Relaxed structures from a DFT study of these cases:
- tris(dimethylamino)(methyl)silane adsorbed on amorphous HfO2 with 6.7 OH per nm²
- the reaction O-H* + SiMe(NMe2)3 → O-SiMe(NMe2)2* + HNMe2 (SiMe(NMe2)3 = tris(dimethylamino)(methyl)silane) on amorphous HfO2 with 6.7 OH per nm²
- the reaction SiMe(NMe2)3 → SiMe(NMe2)2* + NMe2* (SiMe(NMe2)3 = tris(dimethylamino)(methyl)silane) on amorphous HfO2 with 6.7 OH per nm²

They can include metastable forms and reference structures, such as a clean host or a free molecule. Learned potentials proposed many of the starting structures, and made any amorphous part.

A slab (C5H28Hf28N2O63Si), relaxed in r2SCAN+rVV10 with the first 49 atoms held:
127
Lattice="11.0452 0 0 -0.3012 10.8186 0 0 0 35" pbc="T T F"
H 3.936 6.808 6
O 4.146 7.474 6.655
H 0.503 1.544 7.021
H 2.618 3.776 7.006
O 1.034 0.885 7.479
O 1.971 3.436 7.627
H 6.892 8.544 7.691
O 1.544 9.102 7.87
O 9.528 8.735 8.066
Hf 3.057 7.979 8.209
H 4.377 10.627 8.22
O 2.018 6.307 8.3
O 4.565 9.685 8.312
O 6.901 8.256 8.61
Hf -0.088 9.996 8.558
O 10.165 4.413 8.75
Hf 2.333 1.742 8.914
O 4.261 1.958 8.916
Hf 1.026 4.792 8.981
H 6.879 6.044 8.958
O 9.872 0.572 9.287
O 6.962 5.309 9.578
O 7.57 2.533 9.751
Hf 8.725 8.243 9.782
O 1.72 0.124 9.932
Hf 5.617 9.168 10.042
O 1.548 3.061 10.13
Hf 8.717 4.309 10.109
O 3.958 7.954 10.117
Hf 5.618 2.347 10.356
O 9.403 6.454 10.39
O 10.53 9.066 10.431
O 5.564 0.263 10.567
Hf 8.797 1.012 10.78
O 7.66 9.826 10.836
O 0.983 5.385 10.872
O 5.046 4.194 10.951
O 6.887 7.56 10.973
O 9.74 2.813 11.216
Hf 6.206 5.764 11.69
O 1.466 8.172 11.661
Hf 0.732 10.249 11.7
Hf -0.152 6.857 11.828
Hf 0.517 3.438 11.92
O 7.726 4.499 11.956
O 4.279 2.08 12.061
O 6.846 1.814 12.203
Hf 3.387 7.977 12.179
O 5.192 9.052 12.168
O 9.971 0.176 12.258
O 0.999 1.494 12.351
O 4.179 6.123 12.353
Hf 5.162 0.298 12.627
O 10.288 5.045 12.601
O 2.785 10.191 12.554
Hf 7.383 8.696 12.746
Hf 4.043 3.951 12.82
O 9.407 8.106 12.794
O 2.073 4.003 13.151
O 6.748 6.894 13.477
O 6.709 10.47 13.475
Hf 7.491 3.152 13.589
O 5.809 4.31 13.612
O 0.447 9.917 13.736
O 0.382 6.885 13.922
Hf 10.784 1.07 13.989
O -0.056 3.165 14.21
O 3.002 8.114 14.243
O 8.862 1.745 14.271
O 4.486 0.048 14.526
Hf 10.233 5.163 14.587
O 3.865 2.783 14.842
O 8.292 4.705 14.837
Hf 10.144 8.615 14.751
O 7.938 8.775 14.845
Hf 2.249 10.097 14.771
O 6.548 1.901 15.039
H 5.781 4.888 14.966
Hf 7.894 0.154 15.139
O 1.551 1.238 15.083
Hf 1.871 3.343 15.106
O 3.207 5.212 15.141
Hf 7.433 6.709 15.39
Hf 1.907 6.835 15.372
O 9.616 10.538 15.401
O 9.472 6.852 15.625
O 0.765 5.047 15.824
Hf 4.846 1.429 15.942
O 5.867 5.337 15.886
O 0.985 8.639 15.87
O 3.39 0.005 16.682
O 6.507 0.01 16.699
Hf 4.172 4.849 16.904
O 6.71 7.636 17.002
H 6.068 9.928 17.037
H 10.894 1.677 17.065
O 2.556 3.397 17.199
O 2.97 6.632 17.174
H 2.797 0.349 17.379
O 5.208 3 17.409
H 10.544 3.392 17.383
H 6.158 3.157 17.46
H 6.137 7.161 17.621
C 10.953 2.473 17.812
H 3.095 7.134 17.982
Si 1.636 2.786 18.439
H 1.082 5.479 18.407
H 10.304 2.192 18.646
O 4.876 5.72 18.582
H 0.516 0.137 18.782
N 2.28 1.275 18.989
H 5.472 5.247 19.167
H 1.658 10.025 19.168
H 4.161 0.365 19.281
C 1.434 0.148 19.366
H 4.15 2.128 19.445
C 1.167 5.279 19.476
C 3.581 1.221 19.648
N 1.666 3.935 19.71
H 0.175 5.42 19.928
H 1.841 6.029 19.911
H 1.174 0.165 20.434
H 3.48 1.109 20.735
C 1.632 3.575 21.111
H 1.933 2.538 21.253
H 0.626 3.698 21.54
H 2.315 4.208 21.692

A slab (C7H35Hf28N3O63Si), relaxed in r2SCAN+rVV10 with the first 49 atoms held:
137
Lattice="11.0452 0 0 -0.3012 10.8186 0 0 0 35" pbc="T T F"
H 3.936 6.808 6
O 4.146 7.474 6.655
H 0.503 1.544 7.021
H 2.618 3.776 7.005
O 1.034 0.885 7.479
O 1.971 3.436 7.627
H 6.892 8.544 7.691
O 1.544 9.102 7.87
O 9.528 8.735 8.066
Hf 3.057 7.979 8.209
H 4.377 10.627 8.22
O 2.018 6.307 8.3
O 4.565 9.685 8.312
O 6.901 8.256 8.61
Hf -0.088 9.996 8.558
O 10.165 4.413 8.75
Hf 2.333 1.742 8.914
O 4.261 1.958 8.916
Hf 1.026 4.792 8.981
H 6.879 6.044 8.958
O 9.872 0.572 9.287
O 6.962 5.309 9.578
O 7.57 2.533 9.751
Hf 8.725 8.243 9.782
O 1.72 0.124 9.932
Hf 5.617 9.168 10.042
O 1.548 3.061 10.13
Hf 8.717 4.309 10.109
O 3.958 7.954 10.117
Hf 5.618 2.347 10.356
O 9.403 6.454 10.39
O 10.53 9.066 10.431
O 5.564 0.263 10.567
Hf 8.797 1.012 10.78
O 7.66 9.826 10.836
O 0.983 5.385 10.872
O 5.046 4.194 10.951
O 6.887 7.56 10.973
O 9.74 2.813 11.216
Hf 6.206 5.764 11.69
O 1.466 8.172 11.661
Hf 0.732 10.249 11.7
Hf -0.152 6.857 11.828
Hf 0.517 3.438 11.92
O 7.726 4.499 11.956
O 4.279 2.08 12.061
O 6.846 1.814 12.203
Hf 3.387 7.977 12.179
O 5.192 9.052 12.168
O 10.005 0.151 12.205
O 1 1.488 12.338
O 4.169 6.119 12.325
O 10.289 5.041 12.581
O 2.786 10.168 12.573
Hf 5.247 0.299 12.662
Hf 4.022 3.986 12.762
O 9.391 8.098 12.831
Hf 7.358 8.726 12.821
O 2.075 3.917 13.161
O 6.752 6.865 13.467
Hf 7.479 3.141 13.568
O 5.772 4.289 13.585
O 6.709 10.454 13.639
O 0.442 9.884 13.72
Hf 10.758 1.049 13.937
O 0.406 6.849 13.911
O 8.842 1.736 14.115
O -0.088 3.146 14.193
O 3.019 8.111 14.268
O 4.432 0.135 14.527
Hf 10.257 5.128 14.564
Hf 2.235 10.089 14.723
O 8.288 4.724 14.757
H 5.726 4.966 14.835
Hf 10.137 8.569 14.752
O 1.532 1.226 15.043
O 3.203 5.255 15.013
O 7.91 8.624 14.981
O 6.536 1.949 15.082
Hf 1.828 3.298 15.124
O 3.879 2.906 15.161
Hf 7.504 6.599 15.34
O 9.602 10.484 15.288
Hf 7.977 0.372 15.407
Hf 1.903 6.81 15.377
O 9.531 6.78 15.641
O 0.762 5.009 15.814
O 5.824 5.39 15.776
O 0.98 8.623 15.869
Hf 4.863 1.391 16.018
O 3.275 0.077 16.702
Hf 4.155 4.7 16.742
O 6.057 10.745 16.816
H 7.421 3.14 16.872
N 8.823 1.569 17.027
H 10.819 2.28 17.135
H 9.071 3.669 17.126
H 4.583 8.306 17.146
H 2.541 0.43 17.217
O 2.397 3.506 17.205
O 2.86 6.366 17.227
H 10.645 0.527 17.302
C 8.341 2.88 17.394
O 7.057 6.947 17.404
H 8.742 9.779 17.44
C 10.168 1.475 17.543
O 5.035 2.872 17.555
H 1.707 4.035 17.624
H 6.304 6.41 17.813
H 7.12 7.838 17.929
H 5.873 2.916 18.025
H 3.068 6.894 18
C 4.491 8.749 18.142
H 3.484 9.154 18.211
Si 5.805 10.043 18.276
O 5.078 5.551 18.413
H 8.194 2.997 18.486
C 8.637 9.452 18.471
H 10.202 1.615 18.64
H 9.245 8.548 18.594
N 7.246 9.142 18.786
H 4.63 7.948 18.87
H 5.457 4.953 19.062
H 9.046 10.237 19.114
N 5.707 0.358 19.497
H 7.679 1.073 19.548
H 3.359 10.739 19.626
H 4.06 1.629 19.841
H 6.456 2.271 19.991
C 4.393 0.604 20.052
C 6.728 1.207 20.069
C 7.154 8.644 20.162
H 7.75 7.731 20.263
H 6.122 8.41 20.425
H 7.53 9.381 20.88
H 4.394 0.464 21.142
H 6.875 1.001 21.139

A slab (C7H35Hf28N3O63Si), relaxed in r2SCAN+rVV10 with the first 49 atoms held:
137
Lattice="11.0452 0 0 -0.3012 10.8186 0 0 0 35" pbc="T T F"
H 3.936 6.808 6
O 4.146 7.474 6.655
H 0.503 1.544 7.021
H 2.618 3.776 7.006
O 1.034 0.885 7.479
O 1.971 3.436 7.627
H 6.892 8.544 7.691
O 1.544 9.102 7.87
O 9.528 8.735 8.066
Hf 3.057 7.979 8.209
H 4.377 10.627 8.22
O 2.018 6.307 8.3
O 4.565 9.685 8.312
O 6.901 8.256 8.61
Hf -0.088 9.996 8.558
O 10.165 4.413 8.75
Hf 2.333 1.742 8.914
O 4.261 1.958 8.916
Hf 1.026 4.792 8.981
H 6.879 6.044 8.958
O 9.872 0.572 9.287
O 6.962 5.309 9.578
O 7.57 2.533 9.751
Hf 8.725 8.243 9.782
O 1.72 0.124 9.932
Hf 5.617 9.168 10.042
O 1.548 3.061 10.13
Hf 8.717 4.309 10.109
O 3.958 7.954 10.117
Hf 5.618 2.347 10.356
O 9.403 6.454 10.39
O 10.53 9.066 10.431
O 5.564 0.263 10.567
Hf 8.797 1.012 10.78
O 7.66 9.826 10.836
O 0.983 5.385 10.872
O 5.046 4.194 10.951
O 6.887 7.56 10.973
O 9.74 2.813 11.216
Hf 6.206 5.764 11.69
O 1.466 8.172 11.661
Hf 0.732 10.249 11.7
Hf -0.152 6.857 11.828
Hf 0.517 3.438 11.92
O 7.726 4.499 11.956
O 4.279 2.08 12.061
O 6.846 1.814 12.203
Hf 3.387 7.977 12.179
O 5.192 9.052 12.168
O 9.969 0.173 12.259
O 4.178 6.123 12.346
O 0.998 1.49 12.351
Hf 5.16 0.301 12.629
O 10.293 5.044 12.601
O 2.787 10.189 12.556
Hf 7.381 8.698 12.748
Hf 4.042 3.96 12.821
O 9.405 8.099 12.797
O 2.075 3.99 13.149
O 6.738 6.901 13.476
O 6.7 10.467 13.487
Hf 7.49 3.153 13.588
O 5.811 4.309 13.606
O 0.445 9.912 13.734
O 0.382 6.883 13.925
Hf 10.787 1.067 13.99
O -0.059 3.159 14.213
O 3.002 8.118 14.243
O 8.86 1.74 14.268
O 4.469 0.087 14.529
Hf 10.239 5.159 14.584
O 8.286 4.729 14.786
Hf 10.147 8.608 14.753
O 7.941 8.773 14.849
Hf 2.254 10.087 14.755
O 3.886 2.81 14.878
H 5.804 4.877 14.964
Hf 7.896 0.155 15.145
O 1.554 1.232 15.086
O 6.551 1.908 15.062
Hf 1.881 3.334 15.114
O 3.23 5.245 15.103
Hf 7.439 6.703 15.384
Hf 1.913 6.822 15.376
O 9.618 10.535 15.405
O 9.479 6.845 15.638
O 0.777 5.04 15.815
O 5.894 5.32 15.886
O 0.987 8.641 15.87
Hf 4.854 1.438 15.97
H 10.009 2.991 16.55
O 6.516 0.015 16.711
O 3.128 10.75 16.692
Hf 4.177 4.832 16.88
O 6.739 7.607 17.023
O 2.589 3.422 17.142
H 6.073 9.939 17.06
H 8.412 2.858 17.239
O 2.946 6.591 17.194
H 9.273 4.392 17.34
H 2.833 0.006 17.441
C 9.397 3.309 17.399
O 5.196 2.975 17.456
H 0.134 10.718 17.465
H 6.138 3.115 17.603
H 6.163 7.13 17.638
H 1.874 3.456 17.846
H 3.095 7.099 17.994
H 1.375 1.249 18.116
H 0.069 5.344 18.258
H 8.968 10.285 18.285
C 0.673 0.455 18.38
O 4.853 5.671 18.593
N 10.526 1.021 18.982
Si 10.17 2.694 18.974
H 0.869 10.579 19.076
C 9.499 0.019 19.207
N 0.678 3.526 19.154
H 7.88 4.374 19.173
C 0.549 4.991 19.17
H 5.454 5.178 19.157
H 1.545 5.441 19.208
H 8.58 0.483 19.565
H -0.017 5.344 20.044
H 9.525 10.1 19.953
N 9.053 2.998 20.243
H 2.513 3.508 20.184
C 7.925 3.899 20.154
H 1.569 2.014 20.333
C 1.502 3.101 20.292
H 6.975 3.368 20.325
H 7.99 4.701 20.902
H 1.097 3.459 21.248
H 10.034 1.712 21.574
C 9.196 2.409 21.56
H 8.292 1.853 21.846
H 9.369 3.174 22.329
